Relaxed surfaces of CaRuO4 (I41/a)

Miller indices refer to the conventional cell with roughly a = 5.2 Å, c = 11.4 Å. A slab's termination, or an adsorbate's site, needn't be the most stable one. Unless it was free, the lattice is the bulk crystal's, which may come from another functional.

A (001) slab with O added as an adsorbate (4 Ca, 17 O and 4 Ru atoms, net moment 2 μB), relaxed in RPBE with the first 16 atoms held:
25
Lattice="5.3301 0 0 0 5.3301 0 0 0 25.9171" pbc="T T F"
O 3.56 2.799 6.234
O 1.77 5.196 6.234
Ru 2.665 3.998 7.183
Ca 0 1.333 7.403
O 1.372 3.148 8.14
O 3.958 4.848 8.14
O 1.329 0.531 9.269
O 4.002 2.134 9.269
Ru 2.665 1.333 10.182
Ca 0 3.998 10.196
O 3.42 0.025 11.149
O 1.91 2.64 11.149
O 0.755 0.025 12.268
O 4.575 2.64 12.268
Ru 0 1.333 13.236
Ca 2.665 3.998 13.222
O 3.887 0.719 14.075
O 1.278 2.135 14.184
O 4.067 3.744 15.177
O 1.099 4.774 15.323
Ca 2.688 1.107 16.138
Ru 0.072 3.64 16.426
O 4.723 1.995 16.799
O 1.646 2.982 17.021
O 4.823 4.66 17.672

A (001) slab with O added as an adsorbate (4 Ca, 17 O and 4 Ru atoms, net moment 2 μB), relaxed in RPBE with the first 16 atoms held:
25
Lattice="5.3301 0 0 0 5.3301 0 0 0 25.9171" pbc="T T F"
O 3.56 2.799 6.234
O 1.77 5.196 6.234
Ru 2.665 3.998 7.183
Ca 0 1.333 7.403
O 1.372 3.148 8.14
O 3.958 4.848 8.14
O 1.329 0.531 9.269
O 4.002 2.134 9.269
Ru 2.665 1.333 10.182
Ca 0 3.998 10.196
O 3.42 0.025 11.149
O 1.91 2.64 11.149
O 0.755 0.025 12.268
O 4.575 2.64 12.268
Ru 0 1.333 13.236
Ca 2.665 3.998 13.222
O 4.011 0.572 14.147
O 1.342 2.032 14.19
O 0.477 4.254 15.305
O 1.762 4.749 15.388
O 3.814 2.968 15.75
Ca 2.414 1.383 16.325
Ru 4.975 3.823 16.898
O 0.777 2.68 17.621
O 4.2 5.23 17.588

A (001) slab with O added as an adsorbate (4 Ca, 17 O and 4 Ru atoms, net moment 2 μB), relaxed in RPBE with the first 16 atoms held:
25
Lattice="5.3301 0 0 0 5.3301 0 0 0 25.9171" pbc="T T F"
O 3.56 2.799 6.234
O 1.77 5.196 6.234
Ru 2.665 3.998 7.183
Ca 0 1.333 7.403
O 1.372 3.148 8.14
O 3.958 4.848 8.14
O 1.329 0.531 9.269
O 4.002 2.134 9.269
Ru 2.665 1.333 10.182
Ca 0 3.998 10.196
O 3.42 0.025 11.149
O 1.91 2.64 11.149
O 0.755 0.025 12.268
O 4.575 2.64 12.268
Ru 0 1.333 13.236
Ca 2.665 3.998 13.222
O 4.073 0.57 14.183
O 1.315 2.078 14.185
O 2.206 4.299 15.562
O 4.49 3.514 15.858
Ca 1.076 2.461 16.509
Ru 3.562 4.738 16.839
O 2.614 0.905 17.065
O 5.06 0.304 17.174
O 3.124 3.806 18.22

A (001) slab (4 Ca, 16 O and 4 Ru atoms), relaxed in RPBE with the first 16 atoms held:
24
Lattice="5.3301 0 0 0 5.3301 0 0 0 25.9171" pbc="T T F"
O 3.56 2.799 6.234
O 1.77 5.196 6.234
Ru 2.665 3.998 7.183
Ca 0 1.333 7.403
O 1.372 3.148 8.14
O 3.958 4.848 8.14
O 1.329 0.531 9.269
O 4.002 2.134 9.269
Ru 2.665 1.333 10.182
Ca 0 3.998 10.196
O 3.42 0.025 11.149
O 1.91 2.64 11.149
O 0.755 0.025 12.268
O 4.575 2.64 12.268
Ru 0 1.333 13.236
Ca 2.665 3.998 13.222
O 1.345 2.123 14.146
O 4.004 0.519 14.153
O 4.053 3.136 15.278
O 1.309 4.836 15.282
Ca 2.676 1.325 16.014
Ru 0.014 3.987 16.236
O 0.909 2.786 17.183
O 4.451 5.184 17.189

A (001) slab with Cl added as an adsorbate (4 Ca, 1 Cl, 16 O and 4 Ru atoms, net moment 0.9 μB), relaxed in RPBE with the first 16 atoms held:
25
Lattice="5.3301 0 0 0 5.3301 0 0 0 25.9171" pbc="T T F"
O 3.56 2.799 6.234
O 1.77 5.196 6.234
Ru 2.665 3.998 7.183
Ca 0 1.333 7.403
O 1.372 3.148 8.14
O 3.958 4.848 8.14
O 1.329 0.531 9.269
O 4.002 2.134 9.269
Ru 2.665 1.333 10.182
Ca 0 3.998 10.196
O 3.42 0.025 11.149
O 1.91 2.64 11.149
O 0.755 0.025 12.268
O 4.575 2.64 12.268
Ru 0 1.333 13.236
Ca 2.665 3.998 13.222
O 1.374 2.037 14.149
O 4.001 0.551 14.153
O 4.147 3.207 15.176
O 1.282 4.676 15.406
Ca 2.717 1.333 16.161
Ru 5.273 3.914 16.39
O 4.619 0.02 17.112
O 0.857 2.675 17.173
Cl 3.509 2.897 18.188
